Relaxed crystal structures

Pt2TiAl (P63/mmc), relaxed in r2SCAN:
{"group": "P6_3/mmc", "cell": {"a": 4.191, "c": 8.357}, "sites": [["Pt", "4f", "1/3", "2/3", 0.5885], ["Ti", "2c", "1/3", "2/3", 0.25], ["Al", "2a", 0, 0, 0]]}

TlTiTe2 (P63/mmc), relaxed in r2SCAN:
{"group": "P6_3/mmc", "cell": {"a": 4.05, "c": 16.505}, "sites": [["Te", "4f", "1/3", "2/3", 0.5981], ["Tl", "2c", "1/3", "2/3", 0.25], ["Ti", "2a", 0, 0, 0]]}

HgTiTe2 (P63/mmc), relaxed in r2SCAN:
{"group": "P6_3/mmc", "cell": {"a": 3.765, "c": 21.625}, "sites": [["Te", "4f", "1/3", "2/3", 0.0792], ["Hg", "2c", "1/3", "2/3", 0.25], ["Ti", "2a", 0, 0, 0]]}

TiAg3 (P63/mmc), relaxed in OFR2:
{"group": "P6_3/mmc", "cell": {"a": 2.854, "c": 18.942}, "sites": [["Ag", "4f", "1/3", "2/3", 0.6261], ["Ti", "2c", "1/3", "2/3", 0.25], ["Ag", "2a", 0, 0, 0]]}

TiHg3 (Cmcm), relaxed in r2SCAN:
{"group": "Cmcm", "cell": {"a": 3.129, "b": 5.797, "c": 19.055}, "sites": [["Ti", "4c", 0, 0.1828, 0.25], ["Hg", "4a", 0, 0, 0], ["Hg", "8f", 0, 0.4841, 0.6338]]}

Ti2SnN (P63/mmc), relaxed in OFR2:
{"group": "P6_3/mmc", "cell": {"a": 3.148, "c": 13.327}, "sites": [["Ti", "4f", "1/3", "2/3", 0.5782], ["Sn", "2c", "1/3", "2/3", 0.25], ["N", "2a", 0, 0, 0]]}

Ti2PbN (P63/mmc), relaxed in OFR2:
{"group": "P6_3/mmc", "cell": {"a": 3.203, "c": 13.462}, "sites": [["Ti", "4f", "1/3", "2/3", 0.574], ["Pb", "2c", "1/3", "2/3", 0.25], ["N", "2a", 0, 0, 0]]}

Ti2BiAs (P63/mmc), relaxed in OFR2:
{"group": "P6_3/mmc", "cell": {"a": 3.762, "c": 12.757}, "sites": [["Ti", "4f", "1/3", "2/3", 0.6016], ["Bi", "2c", "1/3", "2/3", 0.25], ["As", "2a", 0, 0, 0]]}

Ti2BiAs (P63/mmc), relaxed in r2SCAN:
{"group": "P6_3/mmc", "cell": {"a": 3.786, "c": 12.841}, "sites": [["Ti", "4f", "1/3", "2/3", 0.6015], ["Bi", "2c", "1/3", "2/3", 0.25], ["As", "2a", 0, 0, 0]]}
